Relaxed structures from a DFT study of interstitial O near the interface of amorphous HfO2 on amorphous In3GaZn2O8

They can include metastable forms and reference structures, such as a clean host or a free molecule. Learned potentials proposed many of the starting structures, and made any amorphous part.

A periodic cell (Ga20Hf80In60O321Zn40), relaxed in HSE06:
521
Lattice="11 11 0 -11 11 0 0 0 26.6804" pbc="T T T"
O 4.34 5.783 0.33
In 1.717 9.245 0.267
O 4.343 16.78 0.326
In 1.717 20.241 0.267
O -5.958 11.033 0.533
O 5.045 11.031 0.531
O -7.522 8.287 0.716
O 3.476 8.29 0.72
Ga 0.834 4.078 0.751
Ga 0.834 15.078 0.755
O -0.491 5.396 0.917
O -0.493 16.394 0.919
In -1.358 1.828 0.956
In -1.357 12.825 0.959
O 0.407 7.789 1.119
Zn -5.935 12.891 1.108
Zn 5.065 12.889 1.108
O 0.408 18.786 1.119
O -3.968 5.314 1.427
Zn -4.097 7.401 1.422
Zn 6.904 7.4 1.423
O -3.968 16.314 1.434
O -3.571 9.671 1.468
O 7.426 9.675 1.471
O -2.143 7.358 1.564
O -2.143 18.361 1.574
In -1.39 9.4 1.793
In -1.392 20.403 1.792
O 0.601 2.592 1.91
O 0.697 10.219 1.898
In -9.1 11.945 1.927
In 1.903 11.945 1.935
O 0.603 13.592 1.916
O 0.694 21.218 1.895
O 1.94 5.07 1.964
In -6.153 9.523 1.957
In 4.85 9.524 1.96
O 1.941 16.069 1.967
In 3.658 6.531 2.108
In 3.659 17.53 2.104
Zn -3.787 11.419 2.289
Zn 7.214 11.421 2.298
In -2.104 5.279 2.352
Ga 0.731 6.462 2.401
O -7.443 13.158 2.431
O 3.56 13.158 2.436
Zn -5.065 15.139 2.446
Zn 5.936 15.139 2.439
In -2.102 16.276 2.356
Ga 0.733 17.463 2.402
O -1.767 11.414 2.482
O 9.233 11.417 2.48
O -4.556 13.293 2.512
O 6.446 13.293 2.509
O -1.827 3.218 2.769
O -5.624 7.632 2.755
O 5.376 7.633 2.757
O -1.825 14.214 2.776
O -7.895 10.412 2.919
O 3.108 10.412 2.923
Zn 3.02 3.823 3.269
O 2.113 7.364 3.266
Zn 3.024 14.823 3.275
O 2.117 18.367 3.263
O 4.601 5.043 3.444
O 4.604 16.044 3.442
O -5.239 10.714 3.541
O 5.762 10.715 3.546
O -0.511 5.984 3.655
In 1.52 9.256 3.692
O -0.507 16.983 3.656
In 1.518 20.258 3.69
Zn -6.8 11.848 3.843
O -0.754 9.105 3.883
Zn 4.202 11.848 3.851
O -0.756 20.108 3.883
In -0.003 3.357 4.002
Zn -3.236 13.444 3.97
Zn 7.764 13.452 3.969
In 0.002 14.358 4.005
O -3.11 5.635 4.239
O -3.104 16.639 4.243
O 0.643 1.29 4.311
O 0.645 12.289 4.316
In -1.072 11.122 4.526
In 9.924 11.126 4.522
In -5.244 6.588 4.659
In 5.754 6.594 4.66
In -1.779 7.396 4.669
In -1.781 18.398 4.664
O 1.841 4.002 4.751
O 1.847 15.001 4.759
O -3.736 8.106 4.859
O 7.263 8.111 4.864
O -3.007 11.681 4.94
O 7.993 11.693 4.938
In -4.39 9.941 5.313
In 6.613 9.949 5.319
O -7.555 12.318 5.497
O 3.452 12.318 5.508
O -1.205 3.687 5.639
O -1.191 14.709 5.643
O 3.814 6.918 5.668
O -9.181 9.299 5.738
O 1.824 9.304 5.739
O -3.931 14.101 5.683
O 7.056 14.11 5.679
O 3.816 17.915 5.665
Ga -2.916 4.665 5.853
Ga -2.912 15.663 5.856
In 2.584 5.274 6.209
In 2.592 16.274 6.216
O -6.286 9.712 6.307
O 4.721 9.716 6.321
In -9.494 12.115 6.252
In 1.511 12.107 6.257
O -4.691 16.522 6.34
O -4.691 5.528 6.351
Ga -7.673 8.474 6.506
Ga 3.33 8.477 6.511
O -0.371 11.017 6.532
O 10.627 11.02 6.527
O -1.117 18.908 6.549
O -1.116 7.914 6.551
Ga -6.768 11.405 6.902
Ga 4.239 11.41 6.918
In -3.398 12.415 6.949
In 7.606 12.44 6.948
Zn -5.506 14.596 6.856
Zn 5.496 14.607 6.87
Zn 0.3 9.159 6.98
Zn 0.294 20.159 6.976
O -3.587 10.352 7.194
O 7.423 10.377 7.194
O -5.456 12.57 7.382
O 5.547 12.584 7.395
O 3.816 4.258 7.471
O -2.198 5.305 7.455
O 1.008 5.51 7.48
O 3.826 15.274 7.49
O -2.208 16.299 7.472
O 1.013 16.526 7.482
In -0.433 3.969 7.662
In -0.413 14.974 7.656
O 0.834 2.242 7.916
Ga -1.865 7.038 7.941
O -8.285 11.282 7.906
O 2.715 11.277 7.91
O 0.841 13.241 7.918
Ga -1.874 18.041 7.94
O -1.921 13.3 8.035
O -1.934 2.312 8.064
Zn -4.646 6.059 8.171
O 2.796 8.109 8.238
Zn -4.644 17.048 8.161
O 2.805 19.111 8.237
In -0.704 11.569 8.571
In 10.287 11.572 8.561
O -3.474 7.555 8.738
O 7.509 7.574 8.714
O -4.692 15.066 8.77
O 6.323 15.085 8.805
O 0.467 9.757 8.867
O 0.463 20.761 8.86
Zn 1.464 6.718 8.977
Zn 1.467 17.725 8.983
In -3.983 9.665 9.084
In 7.01 9.69 9.077
O -0.606 7.014 9.287
O -0.62 18.03 9.295
Zn -5.593 12.325 9.4
Zn 5.408 12.339 9.414
Zn -8.88 12.923 9.355
Zn 2.112 12.927 9.368
In 4.287 4.466 9.514
In -8.396 9.779 9.521
In 2.606 9.778 9.524
In 4.294 15.471 9.537
O -6.006 10.391 9.573
O 4.992 10.405 9.562
In -2.986 3.364 9.736
O -1.973 10.034 9.731
O 9.021 10.032 9.73
O -3.718 12.231 9.673
O 7.279 12.246 9.703
In -2.966 14.358 9.654
O -0.972 4.234 9.785
O -5.74 6.42 9.831
O 5.251 6.415 9.816
O -0.941 15.221 9.773
O -7.024 13.46 9.885
O 3.967 13.464 9.885
O 2.652 5.648 10.24
O 2.653 16.652 10.245
Ga -0.507 8.794 10.262
Ga -0.512 19.802 10.257
O -0.591 1.196 10.51
O -0.595 12.195 10.523
O 1.302 8.017 10.712
O -8.69 11.44 10.738
O 2.304 11.438 10.744
O 1.318 19.031 10.696
Ga -1.21 5.901 10.776
Ga -1.214 16.892 10.761
In 6.997 7.085 10.929
In -4.002 7.055 10.982
O -3.036 16.27 10.975
In 3.78 7.158 11.146
O 6.624 9.091 11.145
In 3.773 18.17 11.144
O 1.636 2.954 11.177
O -3 5.268 11.16
O -4.371 9.072 11.152
In -2.507 11.583 11.229
In 8.504 11.585 11.236
O 1.632 13.949 11.197
O -1.847 7.661 11.329
O -1.873 18.637 11.36
O -7.441 9.139 11.547
O 3.562 9.129 11.517
Ga -5.853 10.129 11.533
Ga 5.137 10.139 11.529
In -0.403 3.024 11.572
In -0.415 14.03 11.587
O -2.521 13.718 11.695
O -2.5 2.71 11.75
Zn -10.256 11.385 11.832
Zn 0.743 11.388 11.853
In -7.445 12.92 11.919
In 3.55 12.92 11.923
O 4.026 4.068 12.118
In 2.015 4.776 12.093
O -0.2 9.683 12.091
O 4.035 15.066 12.113
In 2.023 15.776 12.1
O -0.124 16.224 12.14
O -0.208 20.684 12.059
O -0.136 5.223 12.163
O -5.581 11.882 12.216
O 5.413 11.892 12.207
O -5.588 6.745 12.55
O 5.453 6.73 12.554
Zn -3.209 15.219 12.658
In 1.32 8.309 12.78
In 1.34 19.338 12.768
Zn -2.972 4.205 12.898
O -2.945 10.712 13.015
O 8.06 10.74 13.018
O 2.635 6.588 13.145
In -1.879 8.803 13.083
O 2.608 17.596 13.148
In -1.866 19.809 13.101
O -0.171 1.516 13.15
O -0.189 12.527 13.163
Ga 4.924 5.104 13.301
Ga 4.96 16.097 13.279
O -8.379 12.014 13.563
O 2.605 12.016 13.564
O -5.794 9.861 13.677
O 5.165 9.873 13.652
O -4.666 15.054 13.799
O 6.381 15.098 13.807
O 1.231 3.934 13.947
O -0.301 7.476 13.85
O -2.199 16.477 13.933
O -0.261 18.542 13.868
Zn -5.129 8.051 13.98
Zn 5.856 8.076 13.956
O 1.228 14.949 13.955
O -3.266 7.768 14.116
Hf -4.635 11.413 14.213
Hf 6.366 11.402 14.204
O 7.709 8.065 14.295
Zn -7.622 10.38 14.334
Zn 3.353 10.379 14.331
Hf -0.068 16.601 14.338
O -1.82 4.593 14.413
Hf -0.041 5.569 14.37
O -1.684 15.175 14.385
O -8.748 8.777 14.642
O 2.234 8.759 14.645
Hf 1.192 2.033 14.682
Zn -1.2 11.721 14.71
Zn 9.787 11.737 14.687
Hf 1.191 13.058 14.678
O 4.311 5.301 15.04
O 4.306 16.302 15.015
O -5.791 12.909 15.11
O 5.219 12.919 15.1
Hf 3.125 18.005 15.341
Hf 3.131 7.005 15.359
O 0.491 10.922 15.382
O -10.507 10.952 15.39
O -2.92 11.443 15.393
O 8.077 11.469 15.391
Zn -2.716 6.719 15.574
Zn -2.774 17.737 15.551
O -0.557 2.448 15.655
O -6.108 7.976 15.674
O 4.892 7.975 15.669
O -0.532 13.401 15.709
O 1.475 5.917 15.81
Hf -5.178 14.882 15.787
Hf 5.817 14.895 15.778
O 1.447 16.948 15.783
O -5.12 10.765 16.202
O 5.869 10.755 16.182
O -8.539 13.373 16.234
O 2.462 13.375 16.235
O -1.04 16.846 16.209
O -1 5.946 16.251
O -7.882 10.713 16.296
O 3.12 10.715 16.29
Hf -1.75 3.863 16.435
O -4.051 5.45 16.389
O -3.526 13.787 16.427
O 7.478 13.814 16.402
O -4.041 16.419 16.406
Hf -1.723 14.796 16.547
Hf -9.631 9.733 16.673
Hf 1.371 9.736 16.674
Hf 4.352 12.199 16.845
Hf -6.656 12.2 16.861
O -3.357 7.935 17.075
O 7.633 7.895 17.123
Hf -5.187 8.926 17.204
Hf 5.822 8.923 17.196
O 2.482 7.824 17.261
Hf -3.224 11.899 17.321
Hf 7.791 11.913 17.316
O 4.651 14.392 17.347
O 2.474 18.824 17.255
O -0.206 8.289 17.387
O -6.335 14.382 17.352
O -0.223 19.25 17.378
O 0.141 4.116 17.597
Hf 0.643 6.412 17.638
O 0.159 15.11 17.632
Hf 0.633 17.384 17.624
O -1.533 10.695 17.685
O 9.477 10.677 17.672
Hf 2.021 3.315 17.912
Hf 2.05 14.309 17.921
O -1.746 2.079 18.24
O -2.361 4.659 18.219
O -1.73 13.105 18.233
O -5.056 12.262 18.343
O 5.952 12.268 18.325
O -2.353 15.663 18.275
Hf -3.915 6.022 18.353
O -5.689 7.391 18.438
O 5.303 7.386 18.432
Hf -1.956 8.81 18.354
Hf -3.911 17.023 18.365
Hf -1.956 19.802 18.357
O -6.504 9.896 18.529
O 4.505 9.89 18.523
O -3.779 10.018 18.532
O 7.227 10.023 18.519
O -9.713 10.668 18.473
O 1.29 10.676 18.476
O 2.184 5.186 18.707
O -7.636 12.888 18.685
O 3.378 12.875 18.681
O 2.187 16.198 18.696
O 0.901 2.136 19.125
O 0.922 13.136 19.141
Hf -0.511 0.568 19.228
Hf -0.498 11.573 19.23
O -5.022 15.81 19.342
O 5.983 15.806 19.327
Hf -0.943 3.682 19.433
Hf 3.632 8.148 19.399
Hf -7.372 8.154 19.404
O -0.306 5.887 19.506
O -2.648 7.193 19.505
Hf -5.753 13.996 19.457
Hf 5.253 13.991 19.451
Hf -0.918 14.685 19.482
O -0.3 16.882 19.523
O -2.646 18.188 19.528
O 1.519 7.73 19.758
O 1.523 18.739 19.773
O -0.974 9.496 20.003
Hf -5.105 10.696 20.036
Hf 5.901 10.692 20.027
O -0.975 20.492 20.005
Hf -8.501 11.684 20.096
Hf 2.508 11.677 20.095
O -4.166 13.449 20.524
O 6.837 13.447 20.518
Hf 1.538 5.789 20.634
Hf 1.546 16.798 20.634
O -1.164 1.95 20.702
O -2.276 4.507 20.733
O 3.634 6.56 20.66
O 2.727 9.72 20.749
O -6.482 12.039 20.734
O 4.528 12.034 20.729
O -1.148 12.944 20.711
O 3.639 17.556 20.654
O -8.277 9.729 20.756
O -2.252 15.496 20.779
O -5.932 9.026 20.91
O 5.075 9.026 20.909
O 0.493 4 21.031
O -10.36 11.197 21.004
O 0.649 11.189 21.006
O 0.519 14.995 21.047
Hf -1.689 6.348 21.141
Hf 0.716 9.08 21.195
O -6.694 14.689 21.161
O 4.307 14.687 21.153
Hf -1.689 17.351 21.16
Hf 0.714 20.087 21.201
O -3.68 10.637 21.39
O 7.326 10.634 21.382
O -8.696 12.931 21.722
O 2.317 12.921 21.725
O 0.115 6.989 21.883
O 0.118 17.989 21.893
Hf -3.52 14.496 22.013
Hf 7.497 14.496 22.002
Hf 0.32 2.156 22.078
O -2.944 7.614 22.105
Hf 0.34 13.143 22.088
O -2.947 18.616 22.117
Hf 4.396 5.495 22.235
Hf 4.399 16.493 22.232
O -4.583 5.215 22.391
O -4.586 16.221 22.397
O 2.261 5.641 22.536
O 2.268 16.649 22.537
Hf -7.093 9.147 22.606
Hf 3.91 9.145 22.602
Hf -2.781 9.528 22.668
Hf 8.217 9.531 22.671
Hf -6.845 13.152 22.66
Hf 4.168 13.15 22.658
O 1.972 8.568 22.827
O -0.766 9.408 22.802
O 1.97 19.57 22.832
O -0.768 20.409 22.804
O -2.137 5.362 23.077
O -6.786 11.041 23.127
O 4.218 11.039 23.126
O -2.141 16.375 23.104
O -2.096 2.621 23.28
O -6.2 7.376 23.274
O 4.8 7.378 23.278
O -4.807 13.364 23.273
O 6.204 13.365 23.262
O -2.109 13.623 23.288
O 4.038 4.053 23.642
O 4.043 15.051 23.638
O 0.602 0.686 23.722
O 0.61 11.681 23.726
O 0.43 3.257 23.817
Hf -3.726 6.589 23.802
Hf 1.357 6.871 23.823
O 0.429 14.249 23.822
Hf -3.732 17.596 23.813
Hf 1.354 17.872 23.826
O -3.71 8.649 24.266
O 7.284 8.658 24.271
O -2.377 10.917 24.252
O 8.625 10.919 24.252
Hf -1.276 4.221 24.552
O -7.787 12.829 24.566
O 3.218 12.83 24.565
Hf -1.276 15.213 24.556
Hf -0.48 10.254 24.691
Hf -3.459 12.707 24.683
Hf 7.546 12.707 24.677
Hf -0.479 21.257 24.693
O -0.058 5.918 24.909
O -7.244 9.21 24.851
O 3.753 9.211 24.852
O -4.856 11.197 24.948
O 6.144 11.203 24.946
O -0.063 16.916 24.913
O -5.235 5.81 25.002
O 5.759 5.81 25.008
O 2.816 6.314 25.046
O 2.816 17.312 25.047
O 0.597 8.514 25.243
O 0.595 19.514 25.243
Hf 1.174 1.911 25.258
Hf -6.866 11.124 25.271
Hf 4.136 11.125 25.269
Hf 1.178 12.905 25.267
O -2.958 3.515 25.482
O -2.574 6.253 25.48
O -2.955 14.512 25.495
O -2.588 17.266 25.5
Hf 3.856 4.347 25.608
Hf -6.502 7.398 25.59
Hf 4.494 7.402 25.595
Hf 3.854 15.344 25.605
Hf -3.694 9.896 26.075
Hf 7.304 9.902 26.079
O -0.146 0.583 26.193
O -0.402 3.131 26.208
O -1.692 9.156 26.217
O -0.146 11.578 26.195
O -0.399 14.125 26.213
O -1.693 20.161 26.22
O 2.167 3.519 26.279
Zn -4.236 4.692 26.306
O 2.167 14.518 26.282
Zn -4.232 15.696 26.311
Hf -0.966 7.117 26.363
O -5.728 14.197 26.406
O 5.27 14.197 26.408
Hf -0.969 18.116 26.366
O -8.62 11.295 26.506
O 2.382 11.301 26.508
O -4.951 8.311 26.554
O 6.048 8.313 26.558
O -3.041 11.967 26.634
O 7.96 11.971 26.63
